Relaxed structures: Pnma Sb2Se3(100) on P-43m Cu3VSe4(110)

2 cells of Sb2Se3(100) on 2 of Cu3VSe4(110), with [010] along [1-10]; the film is strained by −1.7% and −4.7% in the plane and +3.9% along its normal. The learned potential PET-MAD placed the film on the substrate, for up to three pairs of terminations. DFT then relaxed up to 6 Å on each side of the interface, with the rest of the substrate held and the rest of the film rigid, and the same atoms of each slab alone.

The interface (36 Cu, 32 Sb, 96 Se and 12 V atoms), relaxed in r2SCAN+rVV10:
176
Lattice="0 7.8438 0 -11.0929 0 0 0 0 64" pbc="T T F"
Se -6.983 0.018 7.28
Se -1.436 0.018 7.28
Cu -8.002 2.006 7.741
Cu -2.455 2.006 7.741
Se -9.63 5.954 9.138
Se -4.083 5.954 9.138
Cu -5.551 0.001 9.188
Cu -0.004 0.001 9.188
V -8.333 7.822 9.215
V -2.786 7.822 9.215
Se -9.715 1.976 9.264
Se -4.169 1.976 9.264
Se -6.966 7.818 11.123
Se -1.419 7.818 11.123
Cu -8.299 1.952 11.184
Cu -2.753 1.952 11.184
Se -6.965 3.928 11.218
Se -1.419 3.928 11.218
Cu -8.361 5.874 11.152
Cu -2.814 5.874 11.152
Se -9.678 2.002 13.134
Se -4.131 2.002 13.134
V -8.32 3.922 13.134
Cu -5.546 3.922 13.134
V -2.773 3.922 13.134
Cu 0 3.922 13.134
Se -9.678 5.842 13.134
Se -4.131 5.842 13.134
Se -6.962 0 15.136
Se -1.415 0 15.136
Cu -8.32 1.961 15.095
Cu -2.773 1.961 15.095
Se -6.962 3.922 15.055
Se -1.415 3.922 15.055
Cu -8.32 5.883 15.095
Cu -2.773 5.883 15.095
V -8.32 0 17.056
Cu -5.546 0 17.056
V -2.773 0 17.056
Cu 0 0 17.056
Se -9.678 1.92 17.056
Se -4.131 1.92 17.056
Se -9.678 5.923 17.056
Se -4.131 5.923 17.056
Se -6.962 0 18.977
Se -1.415 0 18.977
Cu -8.32 1.961 19.017
Cu -2.773 1.961 19.017
Cu -8.32 5.883 19.017
Cu -2.773 5.883 19.017
Se -6.962 3.922 19.058
Se -1.415 3.922 19.058
Se -9.678 2.002 20.978
Se -4.131 2.002 20.978
V -8.32 3.922 20.978
Cu -5.546 3.922 20.978
V -2.773 3.922 20.978
Cu 0 3.922 20.978
Se -9.678 5.842 20.978
Se -4.131 5.842 20.978
Cu -8.32 1.961 22.939
Cu -2.773 1.961 22.939
Se -6.962 3.922 22.898
Se -1.415 3.922 22.898
Cu -8.32 5.883 22.939
Cu -2.773 5.883 22.939
Se -6.962 0 22.98
Se -1.415 0 22.98
V -8.32 0 24.9
Cu -5.546 0 24.9
V -2.773 0 24.9
Cu 0 0 24.9
Se -9.678 1.92 24.9
Se -4.131 1.92 24.9
Se -9.678 5.923 24.9
Se -4.131 5.923 24.9
Se -6.953 0.016 26.813
Cu -2.825 1.92 26.839
Cu -8.254 2.015 26.835
Se -1.436 3.863 26.788
Cu -8.322 5.907 26.84
Se -1.417 7.839 26.819
Se -6.905 4.005 26.893
Cu -2.747 5.872 26.906
Se -4.263 2.044 28.725
Cu -11.052 3.704 28.667
V -2.748 3.76 28.747
Se -9.821 5.776 28.689
V -8.282 3.985 28.792
Cu -5.468 4.119 28.816
Se -9.422 1.997 28.898
Se -3.812 5.862 29.115
Se -1.402 3.169 30.488
Se -6.943 4.202 30.717
Cu -8.572 5.904 30.657
Cu -2.434 5.196 30.935
Se -9.757 7.227 32.228
Se -9.927 3.401 32.441
Se -1.897 1.347 33.313
Sb -8.228 1.4 33.251
Se -2.082 5.322 33.259
Sb -8.258 5.335 33.483
Sb -0.521 3.307 34.499
Se -6.295 3.333 34.699
Sb -0.868 7.239 34.667
Se -6.347 7.319 34.665
Se -9.416 1.394 35.584
Sb -4.287 5.254 35.62
Sb -4.244 1.438 35.659
Se -9.408 5.294 35.923
Se -2.676 7.255 36.712
Se -2.767 3.379 36.779
Sb -7.664 3.392 36.929
Sb -7.441 7.306 37.036
Se -5.729 5.317 37.84
Se -5.624 1.352 37.876
Se -0.084 3.286 38.84
Se -0.084 7.208 38.84
Sb -1.858 1.342 39.649
Sb -1.858 5.263 39.649
Se -8.326 1.329 39.849
Se -8.326 5.251 39.849
Se -3.752 3.285 40.86
Se -3.752 7.207 40.86
Sb -9.685 3.29 41.089
Sb -9.685 7.212 41.089
Sb -5.955 1.335 41.81
Sb -5.955 5.257 41.81
Se -0.779 1.333 42.037
Se -0.779 5.255 42.037
Se -7.301 3.295 43.06
Se -7.301 7.217 43.06
Sb -2.685 3.285 43.259
Sb -2.685 7.207 43.259
Se -4.458 1.338 44.059
Se -4.458 5.26 44.059
Se -10.008 3.304 45.077
Se -10.008 7.226 45.077
Sb -8.236 1.328 45.891
Sb -8.236 5.25 45.891
Se -1.765 1.328 46.086
Se -1.765 5.249 46.086
Se -6.332 3.295 47.104
Se -6.332 7.217 47.104
Sb -0.407 3.294 47.324
Sb -0.407 7.216 47.324
Sb -4.131 1.334 48.059
Sb -4.131 5.256 48.059
Se -9.308 1.321 48.284
Se -9.308 5.243 48.284
Se -2.784 3.294 49.303
Se -2.784 7.216 49.303
Sb -7.401 3.293 49.497
Sb -7.401 7.215 49.497
Se -5.63 1.323 50.307
Se -5.63 5.245 50.307
Se -0.084 3.286 51.305
Se -0.084 7.208 51.305
Sb -1.896 1.326 52.168
Sb -1.896 5.248 52.168
Se -8.237 1.322 52.406
Se -8.237 5.244 52.406
Se -3.795 3.282 53.383
Se -3.795 7.204 53.383
Sb -9.719 3.284 53.544
Sb -9.719 7.206 53.544
Se -0.732 1.32 54.488
Se -0.732 5.242 54.488
Sb -6.154 1.327 54.581
Sb -6.154 5.249 54.581
Se -7.451 3.285 55.834
Sb -2.744 3.287 55.753
Se -7.451 7.207 55.834
Sb -2.744 7.209 55.753
Se -4.384 1.325 56.727
Se -4.384 5.247 56.727

The strained slab of Pnma Sb2Se3(100) alone (32 Sb and 48 Se atoms), relaxed in r2SCAN+rVV10:
80
Lattice="0 7.8438 0 -11.0929 0 0 0 0 38.4" pbc="T T F"
Se -9.985 3.266 7.063
Se -9.985 7.188 7.064
Se -1.956 1.305 7.949
Se -1.955 5.227 7.949
Sb -8.347 1.306 8.031
Sb -8.347 5.229 8.032
Sb -0.667 3.266 9.205
Sb -0.669 7.189 9.206
Se -6.344 3.264 9.3
Se -6.345 7.186 9.3
Sb -4.226 1.305 10.25
Sb -4.226 5.226 10.25
Se -9.391 1.305 10.393
Se -9.392 5.226 10.393
Se -2.74 3.264 11.381
Se -2.739 7.186 11.38
Sb -7.497 3.262 11.623
Sb -7.495 7.184 11.625
Se -5.674 1.304 12.477
Se -5.674 5.226 12.477
Se -0.11 3.271 13.461
Se -0.11 7.193 13.461
Sb -1.884 1.326 14.27
Sb -1.884 5.248 14.27
Se -8.353 1.314 14.47
Se -8.353 5.236 14.47
Se -3.779 3.27 15.481
Se -3.779 7.192 15.481
Sb -9.711 3.275 15.71
Sb -9.711 7.197 15.71
Sb -5.982 1.32 16.431
Sb -5.982 5.242 16.431
Se -0.805 1.318 16.658
Se -0.805 5.24 16.658
Se -7.328 3.28 17.682
Se -7.328 7.202 17.682
Sb -2.712 3.27 17.88
Sb -2.712 7.192 17.88
Se -4.484 1.323 18.68
Se -4.484 5.245 18.68
Se -10.035 3.289 19.699
Se -10.035 7.211 19.699
Sb -8.263 1.313 20.512
Sb -8.263 5.235 20.512
Se -1.792 1.312 20.707
Se -1.792 5.234 20.707
Se -6.359 3.28 21.726
Se -6.359 7.202 21.726
Sb -0.433 3.279 21.945
Sb -0.433 7.2 21.945
Sb -4.158 1.319 22.68
Sb -4.158 5.241 22.68
Se -9.335 1.306 22.905
Se -9.335 5.227 22.905
Se -2.81 3.279 23.924
Se -2.81 7.201 23.924
Sb -7.427 3.278 24.118
Sb -7.427 7.2 24.118
Se -5.657 1.308 24.928
Se -5.657 5.23 24.928
Se -0.11 3.271 25.926
Se -0.11 7.193 25.926
Sb -1.922 1.31 26.789
Sb -1.922 5.232 26.789
Se -8.263 1.307 27.027
Se -8.263 5.229 27.027
Se -3.821 3.267 28.005
Se -3.821 7.189 28.005
Sb -9.746 3.269 28.165
Sb -9.746 7.191 28.165
Se -0.759 1.305 29.109
Se -0.759 5.227 29.109
Sb -6.181 1.312 29.203
Sb -6.181 5.234 29.203
Sb -2.77 3.272 30.374
Sb -2.77 7.194 30.374
Se -7.478 3.27 30.455
Se -7.478 7.192 30.455
Se -4.411 1.31 31.348
Se -4.411 5.232 31.348
